Relaxed crystal structures

KHgTl (Pnma), relaxed in r2SCAN:
{"group": "Pnma", "cell": {"a": 8.509, "b": 5.259, "c": 8.836}, "sites": [["K", "4c", 0.0093, 0.25, 0.6837], ["Hg", "4c", 0.3054, 0.25, 0.3987], ["Tl", "4c", 0.1668, 0.25, 0.0742]]}

KHgCd (Pnma), relaxed in r2SCAN:
{"group": "Pnma", "cell": {"a": 8.391, "b": 5.148, "c": 8.566}, "sites": [["K", "4c", 0.0035, 0.25, 0.6866], ["Hg", "4c", 0.311, 0.25, 0.4063], ["Cd", "4c", 0.1703, 0.25, 0.0818]]}

KHgCd (Imm2), relaxed in r2SCAN:
{"group": "Imm2", "cell": {"a": 5.147, "b": 8.39, "c": 8.643}, "sites": [["K", "2a", 0, 0, 0.56], ["K", "2b", 0, 0.5, 0.4453], ["Hg", "4d", 0, 0.1954, 0.1624], ["Cd", "4d", 0, 0.323, 0.8362]]}

KHgZn (Pnma), relaxed in r2SCAN:
{"group": "Pnma", "cell": {"a": 8.211, "b": 4.952, "c": 8.065}, "sites": [["K", "4c", -0.0037, 0.25, 0.6824], ["Hg", "4c", 0.3203, 0.25, 0.4094], ["Zn", "4c", 0.1689, 0.25, 0.0836]]}

KHgCd (Ima2), relaxed in r2SCAN:
{"group": "Ima2", "cell": {"a": 5.233, "b": 8.595, "c": 8.309}, "sites": [["K", "4b", 0.25, 0.3107, 0.25], ["Hg", "4b", 0.25, 0.9021, 0.0614], ["Cd", "4b", 0.25, 0.9203, 0.4237]]}

KHgCd (Pmna), relaxed in r2SCAN:
{"group": "Pmna", "cell": {"a": 5.245, "b": 8.258, "c": 8.716}, "sites": [["K", "4h", 0, 0.2412, 0.5572], ["Hg", "4h", 0, 0.0739, 0.1617], ["Cd", "4h", 0, 0.4403, 0.1638]]}
